Relaxed structures from a DFT study of CH3C(CH3)C(CH3)CH3 adsorbed on Ru(10-11)

They can include metastable forms and reference structures, such as a clean host or a free molecule. Learned potentials proposed many of the starting structures, and made any amorphous part.

A slab (C6H12Ru56), relaxed in rev-vdW-DF2 with the first 28 atoms held:
74
Lattice="9.7555 0 0 -4.8777 9.4871 0 0 0 22.5" pbc="T T F"
Ru 3.493 0 6
Ru 8.371 1.355 6
Ru 3.493 2.711 6
Ru -1.385 4.066 6
Ru 3.493 5.421 6
Ru -1.385 6.777 6
Ru 3.493 8.132 6
Ru 0.866 0 6.343
Ru 5.743 1.355 6.343
Ru 0.866 2.711 6.343
Ru 5.744 4.066 6.343
Ru 0.866 5.421 6.343
Ru 5.744 6.777 6.343
Ru 0.866 8.132 6.343
Ru 7.241 0 8.058
Ru 2.363 1.355 8.058
Ru 7.241 2.711 8.058
Ru 2.363 4.066 8.058
Ru -2.515 5.421 8.058
Ru 2.363 6.777 8.058
Ru -2.515 8.132 8.058
Ru 4.614 0 8.401
Ru -0.264 1.355 8.401
Ru 4.614 2.711 8.401
Ru -0.264 4.066 8.401
Ru 4.614 5.421 8.401
Ru -0.264 6.777 8.401
Ru 4.614 8.132 8.401
Ru 6.102 6.786 10.145
Ru 1.235 8.135 10.149
Ru 6.102 1.364 10.15
Ru 1.219 2.718 10.153
Ru 6.106 4.078 10.157
Ru 1.224 5.437 10.155
Ru -3.643 9.485 10.158
Ru 8.36 0.013 10.48
Ru 3.468 1.359 10.491
Ru 8.349 2.724 10.492
Ru 3.477 4.065 10.481
Ru -1.415 5.443 10.508
Ru 3.497 6.78 10.481
Ru -1.399 8.139 10.481
Ru 5.035 0.008 12.124
Ru 0.135 1.366 12.146
Ru 5.003 2.704 12.142
Ru 0.142 4.074 12.139
Ru 4.999 5.42 12.129
Ru 5.02 8.13 12.137
Ru 0.142 6.795 12.152
Ru 7.228 1.355 12.426
Ru 2.343 2.728 12.426
Ru 7.237 4.04 12.447
Ru 2.354 5.428 12.422
Ru 2.364 8.141 12.421
Ru 2.362 0.017 12.451
Ru -2.501 6.749 12.614
H -2.927 9.192 14.534
H -2.029 4.387 14.579
C -3.043 6.359 14.735
C -1.896 7.224 14.709
H 0.273 7.329 14.797
H 5.136 7.897 14.825
H -1.13 9.251 14.818
H -0.352 5.667 14.919
H 4.548 6.226 14.922
H 5.966 4.332 14.982
C -2.055 8.695 15.039
C 6.895 4.902 15.125
C -0.554 6.711 15.191
C 5.375 6.894 15.214
H -2.273 8.848 16.116
H 7.182 4.806 16.193
H -0.509 6.787 16.298
H 5.378 6.958 16.322

A slab (C6H12Ru56), relaxed in rev-vdW-DF2 with the first 28 atoms held:
74
Lattice="9.7555 0 0 -4.8777 9.4871 0 0 0 22.5" pbc="T T F"
Ru 3.493 0 6
Ru 8.371 1.355 6
Ru 3.493 2.711 6
Ru -1.385 4.066 6
Ru 3.493 5.421 6
Ru -1.385 6.777 6
Ru 3.493 8.132 6
Ru 0.866 0 6.343
Ru 5.743 1.355 6.343
Ru 0.866 2.711 6.343
Ru 5.744 4.066 6.343
Ru 0.866 5.421 6.343
Ru 5.744 6.777 6.343
Ru 0.866 8.132 6.343
Ru 7.241 0 8.058
Ru 2.363 1.355 8.058
Ru 7.241 2.711 8.058
Ru 2.363 4.066 8.058
Ru -2.515 5.421 8.058
Ru 2.363 6.777 8.058
Ru -2.515 8.132 8.058
Ru 4.614 0 8.401
Ru -0.264 1.355 8.401
Ru 4.614 2.711 8.401
Ru -0.264 4.066 8.401
Ru 4.614 5.421 8.401
Ru -0.264 6.777 8.401
Ru 4.614 8.132 8.401
Ru 1.234 8.146 10.149
Ru 1.229 0.009 10.152
Ru 6.099 1.354 10.154
Ru 1.227 2.716 10.162
Ru 6.097 4.075 10.151
Ru 1.223 5.429 10.15
Ru 6.113 6.794 10.158
Ru 8.376 0.01 10.479
Ru 3.46 1.346 10.51
Ru -1.399 2.725 10.48
Ru 3.468 4.062 10.491
Ru -1.408 5.429 10.494
Ru 3.48 6.778 10.478
Ru -1.4 8.129 10.48
Ru 0.119 1.372 12.134
Ru 5.028 2.711 12.134
Ru 0.126 4.088 12.145
Ru 5.011 5.422 12.139
Ru 0.154 6.781 12.127
Ru 5.016 8.149 12.131
Ru 0.143 9.484 12.15
Ru 7.229 1.361 12.42
Ru 2.362 2.755 12.449
Ru 7.222 4.064 12.427
Ru 2.35 5.444 12.423
Ru 2.369 8.14 12.421
Ru -2.512 6.771 12.456
Ru 2.369 0.043 12.612
H 1.961 2.761 14.528
H -1.98 6.74 14.493
H 4.826 0.439 14.695
C 1.983 0.575 14.729
C -2.022 8.922 14.716
H -0.06 1.307 14.812
H 3.61 2.062 14.859
H -3.622 7.41 14.918
H 0.001 8.157 14.851
H 4.915 9.026 14.857
C 2.539 1.944 15.057
C -2.544 7.545 15.057
C -0.57 9.057 15.132
C 0.541 0.457 15.187
H 2.362 2.2 16.122
H -2.303 7.282 16.107
H -0.504 9.159 16.235
H 0.499 0.496 16.295

A slab (C6H12Ru56), relaxed in rev-vdW-DF2 with the first 28 atoms held:
74
Lattice="9.7555 0 0 -4.8777 9.4871 0 0 0 22.5" pbc="T T F"
Ru 3.493 0 6
Ru 8.371 1.355 6
Ru 3.493 2.711 6
Ru -1.385 4.066 6
Ru 3.493 5.421 6
Ru -1.385 6.777 6
Ru 3.493 8.132 6
Ru 0.866 0 6.343
Ru 5.743 1.355 6.343
Ru 0.866 2.711 6.343
Ru 5.744 4.066 6.343
Ru 0.866 5.421 6.343
Ru 5.744 6.777 6.343
Ru 0.866 8.132 6.343
Ru 7.241 0 8.058
Ru 2.363 1.355 8.058
Ru 7.241 2.711 8.058
Ru 2.363 4.066 8.058
Ru -2.515 5.421 8.058
Ru 2.363 6.777 8.058
Ru -2.515 8.132 8.058
Ru 4.614 0 8.401
Ru -0.264 1.355 8.401
Ru 4.614 2.711 8.401
Ru -0.264 4.066 8.401
Ru 4.614 5.421 8.401
Ru -0.264 6.777 8.401
Ru 4.614 8.132 8.401
Ru 1.224 2.72 10.145
Ru 6.113 4.069 10.149
Ru 1.228 0.012 10.157
Ru 6.101 1.371 10.155
Ru 1.235 5.419 10.158
Ru 6.102 6.785 10.15
Ru 1.219 8.14 10.153
Ru 3.463 1.377 10.508
Ru -1.381 2.714 10.481
Ru 3.479 4.073 10.481
Ru -1.395 5.434 10.48
Ru 3.468 6.78 10.491
Ru -1.406 8.145 10.492
Ru 3.477 9.486 10.481
Ru 5.019 0.009 12.139
Ru 0.122 1.355 12.129
Ru 0.142 4.064 12.138
Ru 5.035 5.429 12.124
Ru 0.135 6.787 12.146
Ru 5.003 8.125 12.141
Ru 5.02 2.729 12.152
Ru 7.232 1.362 12.422
Ru 7.242 4.075 12.421
Ru -2.528 6.776 12.426
Ru 2.344 8.149 12.426
Ru -2.519 9.461 12.447
Ru 2.363 5.438 12.45
Ru 2.377 2.683 12.614
H 1.965 5.128 14.538
H 2.837 0.318 14.58
C 1.834 2.296 14.735
C 2.986 3.154 14.709
H 5.156 3.246 14.802
H 0.266 3.843 14.825
H 3.763 5.178 14.813
H 4.521 1.588 14.919
H -0.331 2.175 14.927
H 1.076 0.274 14.982
C 2.836 4.626 15.039
C 2.008 0.839 15.125
C 4.325 2.632 15.193
C 0.5 2.839 15.215
H 2.624 4.78 16.117
H 2.294 0.74 16.193
H 4.368 2.707 16.3
H 0.506 2.906 16.323

A slab (C6H12Ru56), relaxed in rev-vdW-DF2 with the first 28 atoms held:
74
Lattice="9.7555 0 0 -4.8777 9.4871 0 0 0 22.5" pbc="T T F"
Ru 3.493 0 6
Ru 8.371 1.355 6
Ru 3.493 2.711 6
Ru -1.385 4.066 6
Ru 3.493 5.421 6
Ru -1.385 6.777 6
Ru 3.493 8.132 6
Ru 0.866 0 6.343
Ru 5.743 1.355 6.343
Ru 0.866 2.711 6.343
Ru 5.744 4.066 6.343
Ru 0.866 5.421 6.343
Ru 5.744 6.777 6.343
Ru 0.866 8.132 6.343
Ru 7.241 0 8.058
Ru 2.363 1.355 8.058
Ru 7.241 2.711 8.058
Ru 2.363 4.066 8.058
Ru -2.515 5.421 8.058
Ru 2.363 6.777 8.058
Ru -2.515 8.132 8.058
Ru 4.614 0 8.401
Ru -0.264 1.355 8.401
Ru 4.614 2.711 8.401
Ru -0.264 4.066 8.401
Ru 4.614 5.421 8.401
Ru -0.264 6.777 8.401
Ru 4.614 8.132 8.401
Ru 6.102 1.359 10.149
Ru 1.218 2.711 10.145
Ru 6.099 4.08 10.138
Ru 1.222 5.431 10.148
Ru 6.099 6.788 10.14
Ru 1.232 0.007 10.153
Ru 1.236 8.138 10.175
Ru 8.341 0.012 10.487
Ru 3.5 1.342 10.489
Ru 8.349 2.713 10.494
Ru 3.47 4.072 10.479
Ru -1.399 5.429 10.479
Ru 3.474 6.78 10.483
Ru -1.362 8.145 10.506
Ru 0.134 1.35 12.143
Ru 4.99 2.755 12.126
Ru 0.131 4.056 12.136
Ru 5.006 5.432 12.142
Ru 5.025 8.133 12.123
Ru 5.028 0.037 12.219
Ru 0.123 6.742 12.163
Ru 2.339 0.009 12.42
Ru 7.252 1.435 12.443
Ru 2.333 2.704 12.414
Ru 7.212 4.101 12.409
Ru 2.361 5.358 12.417
Ru -2.555 6.781 12.406
Ru 2.383 8.095 12.589
H 3.564 8.148 13.974
H -0.363 6.743 14.223
C 0.528 9.478 14.404
H 7.195 1.388 14.466
C 1.304 8.198 14.488
H -1.508 8.664 14.73
H 5.583 2.131 14.81
H 3.525 0.941 14.935
C 6.168 1.207 14.914
H 1.161 6.061 14.903
C 0.528 6.959 14.884
C 2.733 8.187 14.894
C -0.841 9.465 15.091
H 3.026 7.278 15.434
H 3.109 9.087 15.396
H 0.064 7.077 15.884
H 6.42 1.087 15.99
H -0.725 9.326 16.188

A slab (C6H12Ru56), relaxed in rev-vdW-DF2 with the first 28 atoms held:
74
Lattice="9.7555 0 0 -4.8777 9.4871 0 0 0 22.5" pbc="T T F"
Ru 3.493 0 6
Ru 8.371 1.355 6
Ru 3.493 2.711 6
Ru -1.385 4.066 6
Ru 3.493 5.421 6
Ru -1.385 6.777 6
Ru 3.493 8.132 6
Ru 0.866 0 6.343
Ru 5.743 1.355 6.343
Ru 0.866 2.711 6.343
Ru 5.744 4.066 6.343
Ru 0.866 5.421 6.343
Ru 5.744 6.777 6.343
Ru 0.866 8.132 6.343
Ru 7.241 0 8.058
Ru 2.363 1.355 8.058
Ru 7.241 2.711 8.058
Ru 2.363 4.066 8.058
Ru -2.515 5.421 8.058
Ru 2.363 6.777 8.058
Ru -2.515 8.132 8.058
Ru 4.614 0 8.401
Ru -0.264 1.355 8.401
Ru 4.614 2.711 8.401
Ru -0.264 4.066 8.401
Ru 4.614 5.421 8.401
Ru -0.264 6.777 8.401
Ru 4.614 8.132 8.401
Ru 1.223 2.719 10.146
Ru 1.234 0.018 10.159
Ru 6.112 1.369 10.15
Ru 6.1 4.066 10.153
Ru 1.227 5.426 10.158
Ru 6.096 6.785 10.152
Ru 1.224 8.14 10.15
Ru 8.361 0.002 10.48
Ru 3.478 1.36 10.482
Ru -1.382 2.72 10.48
Ru 3.462 4.056 10.51
Ru -1.4 5.436 10.48
Ru 3.47 6.774 10.492
Ru -1.409 8.14 10.492
Ru 5.032 0.003 12.125
Ru 0.141 1.371 12.137
Ru 0.118 4.081 12.129
Ru 5.023 5.423 12.138
Ru 0.127 6.796 12.143
Ru 5.012 8.133 12.142
Ru 5.02 2.704 12.151
Ru 7.243 1.362 12.422
Ru 7.23 4.072 12.42
Ru 2.36 5.461 12.446
Ru -2.533 6.773 12.427
Ru 2.349 8.149 12.425
Ru -2.515 9.481 12.451
Ru 2.373 2.755 12.608
H 1.915 0.313 14.515
H 2.875 5.106 14.575
C 2.973 2.266 14.701
C 1.836 3.146 14.729
H 3.713 0.229 14.8
H 0.242 1.626 14.825
H 5.14 2.131 14.797
H -0.326 3.304 14.914
H 4.537 3.801 14.918
C 2.795 0.796 15.023
H 1.115 5.181 14.982
C 2.038 4.599 15.122
C 0.493 2.628 15.209
C 4.321 2.76 15.189
H 2.573 0.636 16.098
H 2.328 4.692 16.189
H 0.494 2.569 16.317
H 4.361 2.682 16.295
